Relaxed structures from a DFT study of an adlayer of NH2 on Si-terminated IrSi(011) (axes b < a < c)

They can include metastable forms and reference structures, such as a clean host or a free molecule. Learned potentials proposed many of the starting structures, and made any amorphous part.

A slab (H2Ir48NSi48), relaxed in rev-vdW-DF2 with the first 48 atoms held:
99
Lattice="13.176 0 0 -5.5698 11.9409 0 0 0 25" pbc="T T F"
Si 6.923 2.416 6
Si -0.296 2.818 6
Si 2.237 5.401 6
Si 8.194 5.803 6
Si -2.449 8.386 6
Si 3.507 8.788 6
Si 6.04 11.371 6
Si -1.179 11.774 6
Ir 0.398 0.6 6.788
Ir 4.62 2.107 6.788
Ir 8.888 3.585 6.788
Ir -0.066 5.092 6.788
Ir 4.201 6.571 6.788
Ir 8.423 8.078 6.788
Ir -0.485 9.556 6.788
Ir 3.737 11.063 6.788
Ir 6.696 0.194 7.05
Ir 10.963 1.672 7.05
Ir 2.009 3.179 7.05
Ir 6.277 4.657 7.05
Ir -2.677 6.164 7.05
Ir 1.59 7.643 7.05
Ir 5.812 9.15 7.05
Ir -3.096 10.628 7.05
Si 2.703 0.961 7.837
Si 8.66 1.364 7.837
Si 11.193 3.947 7.837
Si 3.973 4.349 7.837
Si 6.506 6.932 7.837
Si -0.713 7.334 7.837
Si 1.82 9.917 7.837
Si 7.777 10.319 7.837
Si 12.434 0.724 8.916
Si 5.215 1.126 8.916
Si 7.747 3.709 8.916
Si 0.528 4.111 8.916
Si 3.061 6.694 8.916
Si 9.018 7.096 8.916
Si -1.625 9.68 8.916
Si 4.331 10.082 8.916
Ir 10.131 0.415 9.704
Ir 1.222 1.894 9.704
Ir 5.444 3.401 9.704
Ir 9.712 4.879 9.704
Ir 0.758 6.386 9.704
Ir 5.025 7.864 9.704
Ir -3.929 9.371 9.704
Ir 0.339 10.849 9.704
Ir 7.524 1.505 9.912
Ir -1.375 2.976 9.91
Ir 2.839 4.489 9.913
Ir 7.112 5.958 9.908
Ir -1.851 7.478 9.908
Ir 2.428 8.948 9.911
Ir 6.634 10.458 9.905
Ir -2.257 11.933 9.895
Si 3.513 2.271 10.748
Si 9.505 2.652 10.745
Si -1.171 5.259 10.738
Si 7.319 8.247 10.736
Si 0.131 8.624 10.737
Si 2.626 11.231 10.745
Si -4.552 11.604 10.723
Si 4.818 5.638 10.752
Si 0.117 2.147 11.888
Si 6.146 2.512 11.887
Si 8.599 5.134 11.882
Si 1.467 5.49 11.885
Si 3.924 8.127 11.886
Si -3.267 8.495 11.92
Si -0.763 11.114 11.876
Si 5.257 11.459 11.877
Ir -3.071 10.827 12.529
Ir 6.854 0.298 12.604
Ir 10.989 1.858 12.585
Ir 2.164 3.274 12.599
Ir 6.296 4.848 12.6
Ir -2.519 6.267 12.571
Ir 1.612 7.833 12.583
Ir 5.988 9.248 12.559
Ir 4.207 1.359 12.813
Ir 8.384 2.894 12.811
Ir -0.479 4.342 12.803
Ir 3.697 5.89 12.817
Ir 8.004 7.324 12.77
Ir -1.002 8.863 12.792
Ir 3.323 10.314 12.805
Ir 7.493 11.814 12.765
Si 9.11 0.655 13.414
Si 1.862 1.036 13.408
Si 4.416 3.641 13.41
Si 10.364 4.056 13.408
Si -0.27 6.629 13.4
Si 5.685 7.052 13.424
Si 0.979 10.02 13.412
Si 8.223 9.607 13.635
N 8.385 9.602 15.344
H -4.219 10.285 15.835
H 8.097 8.821 15.928

A slab (H2Ir48NSi48), relaxed in rev-vdW-DF2 with the first 48 atoms held:
99
Lattice="13.176 0 0 -5.5698 11.9409 0 0 0 25" pbc="T T F"
Si 6.923 2.416 6
Si -0.296 2.818 6
Si 2.237 5.401 6
Si 8.194 5.803 6
Si -2.449 8.386 6
Si 3.507 8.788 6
Si 6.04 11.371 6
Si -1.179 11.774 6
Ir 0.398 0.6 6.788
Ir 4.62 2.107 6.788
Ir 8.888 3.585 6.788
Ir -0.066 5.092 6.788
Ir 4.201 6.571 6.788
Ir 8.423 8.078 6.788
Ir -0.485 9.556 6.788
Ir 3.737 11.063 6.788
Ir 6.696 0.194 7.05
Ir 10.963 1.672 7.05
Ir 2.009 3.179 7.05
Ir 6.277 4.657 7.05
Ir -2.677 6.164 7.05
Ir 1.59 7.643 7.05
Ir 5.812 9.15 7.05
Ir -3.096 10.628 7.05
Si 2.703 0.961 7.837
Si 8.66 1.364 7.837
Si 11.193 3.947 7.837
Si 3.973 4.349 7.837
Si 6.506 6.932 7.837
Si -0.713 7.334 7.837
Si 1.82 9.917 7.837
Si 7.777 10.319 7.837
Si 12.434 0.724 8.916
Si 5.215 1.126 8.916
Si 7.747 3.709 8.916
Si 0.528 4.111 8.916
Si 3.061 6.694 8.916
Si 9.018 7.096 8.916
Si -1.625 9.68 8.916
Si 4.331 10.082 8.916
Ir 10.131 0.415 9.704
Ir 1.222 1.894 9.704
Ir 5.444 3.401 9.704
Ir 9.712 4.879 9.704
Ir 0.758 6.386 9.704
Ir 5.025 7.864 9.704
Ir -3.929 9.371 9.704
Ir 0.339 10.849 9.704
Ir 7.524 1.499 9.911
Ir 2.834 4.482 9.902
Ir 7.109 5.956 9.91
Ir -1.853 7.491 9.9
Ir 2.424 8.943 9.911
Ir 6.636 10.456 9.908
Ir -2.262 11.925 9.908
Ir -1.343 3.028 10.019
Si 3.522 2.261 10.727
Si 9.504 2.644 10.743
Si -1.182 5.32 10.71
Si 4.81 5.631 10.732
Si 7.313 8.238 10.727
Si 0.134 8.619 10.745
Si 2.623 11.224 10.736
Si -4.556 11.592 10.734
Si 1.415 5.444 11.846
Si 0.083 2.034 11.874
Si 6.117 2.46 11.879
Si 8.563 5.081 11.874
Si 3.878 8.07 11.881
Si -3.26 8.424 11.875
Si -0.791 11.064 11.882
Si 5.232 11.412 11.885
Ir 2.137 3.208 12.54
Ir -2.534 6.199 12.539
Ir 6.828 0.246 12.58
Ir 10.931 1.784 12.607
Ir 6.255 4.804 12.571
Ir 1.565 7.772 12.586
Ir 5.94 9.194 12.565
Ir -3.101 10.764 12.57
Ir -0.522 4.193 12.703
Ir 4.18 1.307 12.786
Ir 8.343 2.847 12.785
Ir 3.645 5.824 12.789
Ir 7.975 7.27 12.774
Ir -1.032 8.823 12.795
Ir 3.285 10.253 12.778
Ir 7.471 11.779 12.799
Si 9.07 0.59 13.421
Si 1.851 1.004 13.422
Si 4.381 3.591 13.398
Si 10.309 4.011 13.423
Si 5.63 6.988 13.407
Si 8.199 9.544 13.411
Si 0.956 9.968 13.418
Si -0.345 6.612 13.451
N -0.041 5.252 14.611
H 0.924 5.084 14.914
H -0.71 5.04 15.355

A slab (H2Ir48NSi48), relaxed in rev-vdW-DF2 with the first 48 atoms held:
99
Lattice="13.176 0 0 -5.5698 11.9409 0 0 0 25" pbc="T T F"
Si 6.923 2.416 6
Si -0.296 2.818 6
Si 2.237 5.401 6
Si 8.194 5.803 6
Si -2.449 8.386 6
Si 3.507 8.788 6
Si 6.04 11.371 6
Si -1.179 11.774 6
Ir 0.398 0.6 6.788
Ir 4.62 2.107 6.788
Ir 8.888 3.585 6.788
Ir -0.066 5.092 6.788
Ir 4.201 6.571 6.788
Ir 8.423 8.078 6.788
Ir -0.485 9.556 6.788
Ir 3.737 11.063 6.788
Ir 6.696 0.194 7.05
Ir 10.963 1.672 7.05
Ir 2.009 3.179 7.05
Ir 6.277 4.657 7.05
Ir -2.677 6.164 7.05
Ir 1.59 7.643 7.05
Ir 5.812 9.15 7.05
Ir -3.096 10.628 7.05
Si 2.703 0.961 7.837
Si 8.66 1.364 7.837
Si 11.193 3.947 7.837
Si 3.973 4.349 7.837
Si 6.506 6.932 7.837
Si -0.713 7.334 7.837
Si 1.82 9.917 7.837
Si 7.777 10.319 7.837
Si 12.434 0.724 8.916
Si 5.215 1.126 8.916
Si 7.747 3.709 8.916
Si 0.528 4.111 8.916
Si 3.061 6.694 8.916
Si 9.018 7.096 8.916
Si -1.625 9.68 8.916
Si 4.331 10.082 8.916
Ir 10.131 0.415 9.704
Ir 1.222 1.894 9.704
Ir 5.444 3.401 9.704
Ir 9.712 4.879 9.704
Ir 0.758 6.386 9.704
Ir 5.025 7.864 9.704
Ir -3.929 9.371 9.704
Ir 0.339 10.849 9.704
Ir 7.522 1.507 9.913
Ir -1.375 2.982 9.912
Ir 2.835 4.492 9.912
Ir 7.118 5.966 9.913
Ir -1.848 7.475 9.92
Ir 6.64 10.46 9.912
Ir -2.259 11.936 9.912
Ir 2.43 8.956 9.986
Si 3.509 2.278 10.746
Si 4.826 5.64 10.732
Si 0.145 8.617 10.743
Si -4.558 11.611 10.743
Si 9.509 2.656 10.752
Si -1.192 5.265 10.757
Si 7.313 8.248 10.75
Si 2.621 11.256 10.752
Si 0.117 2.163 11.883
Si 6.145 2.518 11.883
Si 8.612 5.145 11.891
Si 1.434 5.513 11.867
Si 3.926 8.14 11.876
Si -3.234 8.472 11.884
Si -0.762 11.122 11.874
Si 5.264 11.476 11.884
Ir 6.846 0.313 12.61
Ir 10.994 1.874 12.606
Ir 2.164 3.301 12.601
Ir 6.3 4.851 12.59
Ir -2.539 6.265 12.639
Ir 5.969 9.266 12.602
Ir -3.066 10.816 12.574
Ir 1.651 7.81 12.659
Ir 4.201 1.367 12.809
Ir 8.379 2.895 12.81
Ir -0.481 4.361 12.802
Ir 3.702 5.885 12.784
Ir 7.998 7.336 12.817
Ir -0.985 8.845 12.77
Ir 3.311 10.331 12.801
Ir 7.503 11.856 12.812
Si 9.112 0.662 13.418
Si 1.871 1.076 13.41
Si 4.42 3.647 13.414
Si 10.354 4.055 13.435
Si 5.671 7.044 13.413
Si 8.227 9.62 13.415
Si 0.957 10.052 13.423
Si -0.339 6.633 13.527
N 0.991 6.983 14.689
H 1.579 6.212 15.022
H 0.9 7.719 15.391

A slab (H8Ir48N4Si48), relaxed in rev-vdW-DF2 with the first 48 atoms held:
108
Lattice="13.176 0 0 -5.5698 11.9409 0 0 0 25" pbc="T T F"
Si 6.923 2.416 6
Si -0.296 2.818 6
Si 2.237 5.401 6
Si 8.194 5.803 6
Si -2.449 8.386 6
Si 3.507 8.788 6
Si 6.04 11.371 6
Si -1.179 11.774 6
Ir 0.398 0.6 6.788
Ir 4.62 2.107 6.788
Ir 8.888 3.585 6.788
Ir -0.066 5.092 6.788
Ir 4.201 6.571 6.788
Ir 8.423 8.078 6.788
Ir -0.485 9.556 6.788
Ir 3.737 11.063 6.788
Ir 6.696 0.194 7.05
Ir 10.963 1.672 7.05
Ir 2.009 3.179 7.05
Ir 6.277 4.657 7.05
Ir -2.677 6.164 7.05
Ir 1.59 7.643 7.05
Ir 5.812 9.15 7.05
Ir -3.096 10.628 7.05
Si 2.703 0.961 7.837
Si 8.66 1.364 7.837
Si 11.193 3.947 7.837
Si 3.973 4.349 7.837
Si 6.506 6.932 7.837
Si -0.713 7.334 7.837
Si 1.82 9.917 7.837
Si 7.777 10.319 7.837
Si 12.434 0.724 8.916
Si 5.215 1.126 8.916
Si 7.747 3.709 8.916
Si 0.528 4.111 8.916
Si 3.061 6.694 8.916
Si 9.018 7.096 8.916
Si -1.625 9.68 8.916
Si 4.331 10.082 8.916
Ir 10.131 0.415 9.704
Ir 1.222 1.894 9.704
Ir 5.444 3.401 9.704
Ir 9.712 4.879 9.704
Ir 0.758 6.386 9.704
Ir 5.025 7.864 9.704
Ir -3.929 9.371 9.704
Ir 0.339 10.849 9.704
Ir -1.365 2.971 9.871
Ir 2.826 4.479 9.907
Ir 7.107 5.948 9.896
Ir 2.438 8.941 9.871
Ir 6.629 10.449 9.907
Ir -2.265 11.918 9.896
Ir 7.538 1.532 10.005
Ir -1.835 7.502 10.005
Si 3.495 2.254 10.714
Si 9.552 2.657 10.676
Si -1.183 5.241 10.748
Si 4.802 5.632 10.697
Si 7.298 8.225 10.714
Si 0.179 8.628 10.676
Si 2.621 11.211 10.749
Si -4.571 11.602 10.697
Si 0.048 2.049 11.863
Si 6.023 2.34 11.866
Si 8.549 5.013 11.854
Si 1.358 5.4 11.919
Si 3.851 8.019 11.863
Si -3.35 8.31 11.866
Si -0.824 10.983 11.854
Si 5.162 11.37 11.919
Ir 10.902 1.772 12.448
Ir 1.529 7.743 12.448
Ir 2.11 3.168 12.543
Ir 6.212 4.713 12.487
Ir 5.913 9.139 12.543
Ir -3.161 10.683 12.486
Ir 6.784 0.12 12.587
Ir -2.589 6.09 12.587
Ir 8.227 2.703 12.651
Ir 3.619 5.763 12.738
Ir -1.146 8.674 12.651
Ir 7.423 11.734 12.738
Ir 4.117 1.218 12.766
Ir -0.526 4.224 12.758
Ir 7.92 7.188 12.767
Ir 3.277 10.195 12.759
Si 1.785 0.946 13.382
Si 4.345 3.523 13.394
Si 5.588 6.917 13.382
Si 8.148 9.493 13.394
Si 10.347 3.879 13.465
Si 0.974 9.849 13.465
Si 9.055 0.548 13.594
Si -0.318 6.518 13.593
N 8.947 3.513 14.558
N -0.426 9.483 14.558
H 8.367 4.286 14.898
H -1.007 10.256 14.898
H 9.004 2.715 15.221
H -0.37 8.685 15.221
N 9.233 0.679 15.345
N -0.142 6.649 15.345
H 10.193 0.564 15.679
H 0.817 6.533 15.681
H 8.611 0.081 15.893
H -0.766 6.053 15.892

A slab (H8Ir48N4Si48), relaxed in rev-vdW-DF2 with the first 48 atoms held:
108
Lattice="13.176 0 0 -5.5698 11.9409 0 0 0 25" pbc="T T F"
Si 6.923 2.416 6
Si -0.296 2.818 6
Si 2.237 5.401 6
Si 8.194 5.803 6
Si -2.449 8.386 6
Si 3.507 8.788 6
Si 6.04 11.371 6
Si -1.179 11.774 6
Ir 0.398 0.6 6.788
Ir 4.62 2.107 6.788
Ir 8.888 3.585 6.788
Ir -0.066 5.092 6.788
Ir 4.201 6.571 6.788
Ir 8.423 8.078 6.788
Ir -0.485 9.556 6.788
Ir 3.737 11.063 6.788
Ir 6.696 0.194 7.05
Ir 10.963 1.672 7.05
Ir 2.009 3.179 7.05
Ir 6.277 4.657 7.05
Ir -2.677 6.164 7.05
Ir 1.59 7.643 7.05
Ir 5.812 9.15 7.05
Ir -3.096 10.628 7.05
Si 2.703 0.961 7.837
Si 8.66 1.364 7.837
Si 11.193 3.947 7.837
Si 3.973 4.349 7.837
Si 6.506 6.932 7.837
Si -0.713 7.334 7.837
Si 1.82 9.917 7.837
Si 7.777 10.319 7.837
Si 12.434 0.724 8.916
Si 5.215 1.126 8.916
Si 7.747 3.709 8.916
Si 0.528 4.111 8.916
Si 3.061 6.694 8.916
Si 9.018 7.096 8.916
Si -1.625 9.68 8.916
Si 4.331 10.082 8.916
Ir 10.131 0.415 9.704
Ir 1.222 1.894 9.704
Ir 5.444 3.401 9.704
Ir 9.712 4.879 9.704
Ir 0.758 6.386 9.704
Ir 5.025 7.864 9.704
Ir -3.929 9.371 9.704
Ir 0.339 10.849 9.704
Ir 7.518 1.498 9.891
Ir -1.382 2.964 9.905
Ir 2.827 4.481 9.898
Ir -1.867 7.457 9.888
Ir 2.426 8.932 9.882
Ir 6.633 10.478 9.876
Ir -2.26 11.925 9.912
Ir 7.143 5.996 10.004
Si 3.506 2.267 10.721
Si 9.502 2.626 10.734
Si -1.166 5.246 10.719
Si 4.812 5.63 10.719
Si 7.302 8.295 10.671
Si 0.126 8.613 10.689
Si 2.625 11.213 10.701
Si -4.558 11.598 10.739
Si -3.304 8.395 11.842
Si 0.067 2.086 11.886
Si 6.105 2.435 11.884
Si 8.56 4.989 11.87
Si 1.376 5.444 11.922
Si 3.888 8.018 11.906
Si -0.797 11.003 11.931
Si 5.206 11.396 11.881
Ir 5.937 9.169 12.447
Ir 6.817 0.218 12.488
Ir 2.128 3.209 12.547
Ir -2.56 6.169 12.501
Ir 1.549 7.789 12.469
Ir 10.937 1.78 12.582
Ir 6.215 4.756 12.556
Ir -3.139 10.716 12.566
Ir 3.63 5.804 12.725
Ir 7.922 7.141 12.653
Ir -1.063 8.746 12.693
Ir 3.246 10.205 12.733
Ir 4.157 1.267 12.754
Ir 8.342 2.805 12.794
Ir -0.528 4.274 12.752
Ir 7.444 11.782 12.791
Si 9.036 0.536 13.398
Si 1.83 0.985 13.386
Si 4.371 3.559 13.41
Si 10.33 3.981 13.419
Si 8.099 9.551 13.44
Si -0.321 6.577 13.594
Si 5.611 6.974 13.583
Si 0.922 9.903 13.592
N 8.355 8.149 14.557
H 9.299 7.945 14.902
H 7.606 7.873 15.22
N -0.179 6.622 15.318
N 5.647 7.18 15.333
N 0.815 10.034 15.316
H 0.554 7.194 15.737
H 5.118 7.985 15.677
H -0.024 9.703 15.79
H 1.206 10.857 15.772
H -0.405 5.805 15.882
H 5.393 6.352 15.876

A slab (H8Ir48N4Si48), relaxed in rev-vdW-DF2 with the first 48 atoms held:
108
Lattice="13.176 0 0 -5.5698 11.9409 0 0 0 25" pbc="T T F"
Si 6.923 2.416 6
Si -0.296 2.818 6
Si 2.237 5.401 6
Si 8.194 5.803 6
Si -2.449 8.386 6
Si 3.507 8.788 6
Si 6.04 11.371 6
Si -1.179 11.774 6
Ir 0.398 0.6 6.788
Ir 4.62 2.107 6.788
Ir 8.888 3.585 6.788
Ir -0.066 5.092 6.788
Ir 4.201 6.571 6.788
Ir 8.423 8.078 6.788
Ir -0.485 9.556 6.788
Ir 3.737 11.063 6.788
Ir 6.696 0.194 7.05
Ir 10.963 1.672 7.05
Ir 2.009 3.179 7.05
Ir 6.277 4.657 7.05
Ir -2.677 6.164 7.05
Ir 1.59 7.643 7.05
Ir 5.812 9.15 7.05
Ir -3.096 10.628 7.05
Si 2.703 0.961 7.837
Si 8.66 1.364 7.837
Si 11.193 3.947 7.837
Si 3.973 4.349 7.837
Si 6.506 6.932 7.837
Si -0.713 7.334 7.837
Si 1.82 9.917 7.837
Si 7.777 10.319 7.837
Si 12.434 0.724 8.916
Si 5.215 1.126 8.916
Si 7.747 3.709 8.916
Si 0.528 4.111 8.916
Si 3.061 6.694 8.916
Si 9.018 7.096 8.916
Si -1.625 9.68 8.916
Si 4.331 10.082 8.916
Ir 10.131 0.415 9.704
Ir 1.222 1.894 9.704
Ir 5.444 3.401 9.704
Ir 9.712 4.879 9.704
Ir 0.758 6.386 9.704
Ir 5.025 7.864 9.704
Ir -3.929 9.371 9.704
Ir 0.339 10.849 9.704
Ir -1.361 2.977 9.876
Ir 2.828 4.487 9.906
Ir 7.112 5.955 9.901
Ir -1.862 7.457 9.907
Ir 2.422 8.928 9.879
Ir 6.633 10.455 9.907
Ir -2.258 11.924 9.902
Ir 7.55 1.548 9.987
Si 3.497 2.263 10.716
Si 9.555 2.664 10.687
Si 4.806 5.635 10.71
Si 7.309 8.232 10.723
Si 0.137 8.606 10.707
Si 2.627 11.211 10.712
Si -4.561 11.603 10.707
Si -1.182 5.254 10.759
Si 0.063 2.09 11.868
Si 6.042 2.394 11.855
Si 8.583 5.054 11.857
Si 1.38 5.464 11.926
Si 3.871 8.054 11.866
Si -3.27 8.37 11.876
Si -0.785 11.004 11.929
Si 5.175 11.399 11.928
Ir 6.821 0.177 12.506
Ir 10.918 1.802 12.463
Ir 2.124 3.217 12.545
Ir 6.243 4.756 12.515
Ir 1.56 7.8 12.503
Ir -3.123 10.734 12.514
Ir -2.55 6.158 12.601
Ir 5.933 9.176 12.551
Ir 8.246 2.744 12.677
Ir -1.048 8.75 12.701
Ir 3.259 10.223 12.726
Ir 4.142 1.268 12.769
Ir -0.502 4.273 12.778
Ir 3.646 5.809 12.762
Ir 7.963 7.236 12.777
Ir 7.443 11.772 12.751
Si 1.808 0.993 13.382
Si 4.364 3.565 13.396
Si 5.627 6.958 13.379
Si 8.186 9.533 13.38
Si 10.38 3.921 13.46
Si 9.051 0.561 13.591
Si -0.296 6.582 13.629
Si 0.932 9.931 13.615
N 8.986 3.565 14.568
H 8.411 4.344 14.905
H 9.035 2.779 15.241
N 9.258 0.66 15.339
N 0.779 10.06 15.34
N -0.107 6.615 15.351
H 10.238 0.638 15.635
H 0.751 7.014 15.733
H 0.765 10.995 15.747
H 0.114 9.445 15.812
H -0.439 5.831 15.911
H 3.167 11.907 15.881

A slab (H8Ir48N4Si48), relaxed in rev-vdW-DF2 with the first 48 atoms held:
108
Lattice="13.176 0 0 -5.5698 11.9409 0 0 0 25" pbc="T T F"
Si 6.923 2.416 6
Si -0.296 2.818 6
Si 2.237 5.401 6
Si 8.194 5.803 6
Si -2.449 8.386 6
Si 3.507 8.788 6
Si 6.04 11.371 6
Si -1.179 11.774 6
Ir 0.398 0.6 6.788
Ir 4.62 2.107 6.788
Ir 8.888 3.585 6.788
Ir -0.066 5.092 6.788
Ir 4.201 6.571 6.788
Ir 8.423 8.078 6.788
Ir -0.485 9.556 6.788
Ir 3.737 11.063 6.788
Ir 6.696 0.194 7.05
Ir 10.963 1.672 7.05
Ir 2.009 3.179 7.05
Ir 6.277 4.657 7.05
Ir -2.677 6.164 7.05
Ir 1.59 7.643 7.05
Ir 5.812 9.15 7.05
Ir -3.096 10.628 7.05
Si 2.703 0.961 7.837
Si 8.66 1.364 7.837
Si 11.193 3.947 7.837
Si 3.973 4.349 7.837
Si 6.506 6.932 7.837
Si -0.713 7.334 7.837
Si 1.82 9.917 7.837
Si 7.777 10.319 7.837
Si 12.434 0.724 8.916
Si 5.215 1.126 8.916
Si 7.747 3.709 8.916
Si 0.528 4.111 8.916
Si 3.061 6.694 8.916
Si 9.018 7.096 8.916
Si -1.625 9.68 8.916
Si 4.331 10.082 8.916
Ir 10.131 0.415 9.704
Ir 1.222 1.894 9.704
Ir 5.444 3.401 9.704
Ir 9.712 4.879 9.704
Ir 0.758 6.386 9.704
Ir 5.025 7.864 9.704
Ir -3.929 9.371 9.704
Ir 0.339 10.849 9.704
Ir 7.519 1.501 9.912
Ir -1.382 2.964 9.902
Ir 2.82 4.473 9.896
Ir 7.113 5.946 9.883
Ir 2.449 8.946 9.873
Ir 6.633 10.454 9.891
Ir -2.267 11.921 9.897
Ir -1.832 7.515 10.003
Si 3.513 2.263 10.727
Si 9.506 2.636 10.729
Si -1.177 5.248 10.723
Si 4.816 5.626 10.682
Si 7.297 8.23 10.705
Si 0.185 8.634 10.668
Si 2.627 11.22 10.733
Si -4.573 11.605 10.726
Si -0.813 11.016 11.849
Si 0.078 2.082 11.888
Si 6.068 2.439 11.926
Si 8.552 5.053 11.877
Si 1.373 5.41 11.909
Si 3.909 8.017 11.917
Si -3.349 8.365 11.877
Si 5.226 11.409 11.88
Ir 1.558 7.762 12.433
Ir 2.155 3.197 12.539
Ir 6.233 4.786 12.467
Ir -2.574 6.149 12.547
Ir 5.929 9.191 12.499
Ir -3.143 10.715 12.524
Ir 6.803 0.191 12.563
Ir 10.939 1.796 12.579
Ir 4.163 1.257 12.75
Ir -0.529 4.261 12.739
Ir 3.634 5.765 12.679
Ir 7.904 7.222 12.746
Ir -1.122 8.705 12.651
Ir 8.321 2.808 12.76
Ir 3.292 10.223 12.776
Ir 7.461 11.787 12.789
Si 9.05 0.57 13.394
Si 1.847 0.994 13.393
Si 10.299 3.98 13.425
Si 8.133 9.512 13.402
Si 0.996 9.881 13.424
Si 4.382 3.581 13.603
Si -0.297 6.549 13.575
Si 5.593 6.909 13.601
N -0.374 9.519 14.552
H -0.949 10.291 14.901
H -0.308 8.721 15.213
N 4.533 3.628 15.325
N -0.124 6.665 15.326
N 5.473 7.057 15.316
H 5.334 4.108 15.735
H 0.827 6.505 15.668
H 4.703 6.626 15.824
H 5.85 7.875 15.791
H 4.217 2.846 15.896
H -0.775 6.09 15.865

A slab (H16Ir48N8Si48), relaxed in rev-vdW-DF2 with the first 48 atoms held:
120
Lattice="13.176 0 0 -5.5698 11.9409 0 0 0 25" pbc="T T F"
Si 6.923 2.416 6
Si -0.296 2.818 6
Si 2.237 5.401 6
Si 8.194 5.803 6
Si -2.449 8.386 6
Si 3.507 8.788 6
Si 6.04 11.371 6
Si -1.179 11.774 6
Ir 0.398 0.6 6.788
Ir 4.62 2.107 6.788
Ir 8.888 3.585 6.788
Ir -0.066 5.092 6.788
Ir 4.201 6.571 6.788
Ir 8.423 8.078 6.788
Ir -0.485 9.556 6.788
Ir 3.737 11.063 6.788
Ir 6.696 0.194 7.05
Ir 10.963 1.672 7.05
Ir 2.009 3.179 7.05
Ir 6.277 4.657 7.05
Ir -2.677 6.164 7.05
Ir 1.59 7.643 7.05
Ir 5.812 9.15 7.05
Ir -3.096 10.628 7.05
Si 2.703 0.961 7.837
Si 8.66 1.364 7.837
Si 11.193 3.947 7.837
Si 3.973 4.349 7.837
Si 6.506 6.932 7.837
Si -0.713 7.334 7.837
Si 1.82 9.917 7.837
Si 7.777 10.319 7.837
Si 12.434 0.724 8.916
Si 5.215 1.126 8.916
Si 7.747 3.709 8.916
Si 0.528 4.111 8.916
Si 3.061 6.694 8.916
Si 9.018 7.096 8.916
Si -1.625 9.68 8.916
Si 4.331 10.082 8.916
Ir 10.131 0.415 9.704
Ir 1.222 1.894 9.704
Ir 5.444 3.401 9.704
Ir 9.712 4.879 9.704
Ir 0.758 6.386 9.704
Ir 5.025 7.864 9.704
Ir -3.929 9.371 9.704
Ir 0.339 10.849 9.704
Ir -1.359 2.969 9.869
Ir 2.819 4.475 9.882
Ir 7.105 5.936 9.874
Ir 2.444 8.94 9.869
Ir 6.622 10.446 9.882
Ir -2.267 11.907 9.874
Ir 7.532 1.538 10.005
Ir -1.841 7.508 10.005
Si 3.491 2.256 10.697
Si 9.557 2.651 10.667
Si -1.181 5.245 10.727
Si 4.804 5.628 10.685
Si 7.294 8.226 10.697
Si 0.184 8.621 10.667
Si 2.622 11.215 10.727
Si -4.569 11.598 10.685
Si 8.53 4.998 11.84
Si -0.842 10.968 11.84
Si 0.096 2.009 11.927
Si 5.986 2.372 11.918
Si 1.363 5.391 11.915
Si 3.899 7.979 11.927
Si -3.387 8.342 11.918
Si 5.166 11.362 11.915
Ir 10.917 1.763 12.437
Ir 6.202 4.727 12.434
Ir 1.544 7.733 12.437
Ir -3.17 10.697 12.434
Ir 6.767 0.121 12.548
Ir 2.131 3.169 12.481
Ir -2.606 6.091 12.548
Ir 5.934 9.14 12.481
Ir 8.226 2.692 12.636
Ir -1.147 8.662 12.636
Ir 4.088 1.198 12.704
Ir -0.53 4.211 12.727
Ir 3.621 5.728 12.696
Ir 7.891 7.168 12.704
Ir 3.273 10.182 12.727
Ir 7.425 11.699 12.696
Si 10.345 3.879 13.433
Si 0.972 9.849 13.433
Si 9.05 0.533 13.566
Si 1.794 0.91 13.582
Si 4.321 3.504 13.583
Si -0.323 6.503 13.566
Si 5.597 6.88 13.582
Si 8.125 9.474 13.583
N 8.953 3.51 14.539
N -0.42 9.481 14.539
H 8.371 4.284 14.878
H -1.001 10.254 14.878
H 9.009 2.713 15.202
H -0.364 8.683 15.202
N 9.217 0.669 15.323
N 1.72 1.059 15.317
N 4.522 3.49 15.31
N -0.156 6.639 15.323
N 5.523 7.029 15.317
N 8.325 9.461 15.31
H 10.174 0.521 15.655
H 2.01 1.955 15.713
H 5.171 4.158 15.726
H 0.8 6.49 15.655
H 5.813 7.925 15.713
H -4.202 10.128 15.726
H 0.893 0.702 15.796
H 4.53 2.598 15.804
H 4.696 6.673 15.796
H 8.333 8.569 15.804
H 8.584 0.07 15.857
H -0.79 6.041 15.857
